Relaxed structures: Zr3CP

In Zr3CP, a fraction x of the Zr atoms was replaced by Hf. Every composition used one cell of 10 atoms with 6 of these sites, and the atoms and the lattice relaxed.

HfZr5C2P2 (Amm2), relaxed in PBEsol:
{"group": "Amm2", "cell": {"a": 8.569, "b": 3.436, "c": 10.919}, "sites": [["C", "4c", 0.252, 0, 0.0003], ["Hf", "2b", 0.5, 0, 0.0648], ["P", "2a", 0, 0, 0.253], ["P", "2b", 0.5, 0, 0.7446], ["Zr", "2a", 0, 0, 0.9357], ["Zr", "4c", 0.1932, 0, 0.6335], ["Zr", "4c", 0.3086, 0, 0.3671]]}

Hf3Zr3C2P2 (Cm), relaxed in PBEsol:
{"group": "Cm", "cell": {"a": 10.846, "b": 3.415, "c": 8.559, "beta": 90.01}, "sites": [["C", "2a", 0.0027, 0, 0.4972], ["C", "2a", 0.4967, 0.5, 0.0011], ["Hf", "2a", 0.133, 0.5, 0.4409], ["Hf", "2a", 0.3663, 0, 0.943], ["Hf", "2a", 0.4357, 0.5, 0.2506], ["P", "2a", 0.2483, 0.5, 0.7508], ["P", "2a", 0.2541, 0, 0.2505], ["Zr", "2a", 0.0639, 0, 0.7506], ["Zr", "2a", 0.1328, 0.5, 0.0584], ["Zr", "2a", 0.3666, 0, 0.5569]]}

Hf5ZrC2P2 (Amm2), relaxed in PBEsol:
{"group": "Amm2", "cell": {"a": 8.547, "b": 3.393, "c": 10.776}, "sites": [["C", "4c", 0.2481, 0, 0.9997], ["Hf", "2a", 0, 0, 0.9361], ["Hf", "4c", 0.1911, 0, 0.6329], ["Hf", "4c", 0.3071, 0, 0.3664], ["P", "2a", 0, 0, 0.2529], ["P", "2b", 0.5, 0, 0.7495], ["Zr", "2b", 0.5, 0, 0.0635]]}

Hf3CP (Cmcm), relaxed in PBEsol:
{"group": "Cmcm", "cell": {"a": 3.385, "b": 10.781, "c": 8.503}, "sites": [["C", "4a", 0, 0, 0], ["Hf", "4c", 0, 0.0634, 0.75], ["Hf", "8f", 0, 0.3666, 0.5583], ["P", "4c", 0, 0.2533, 0.25]]}
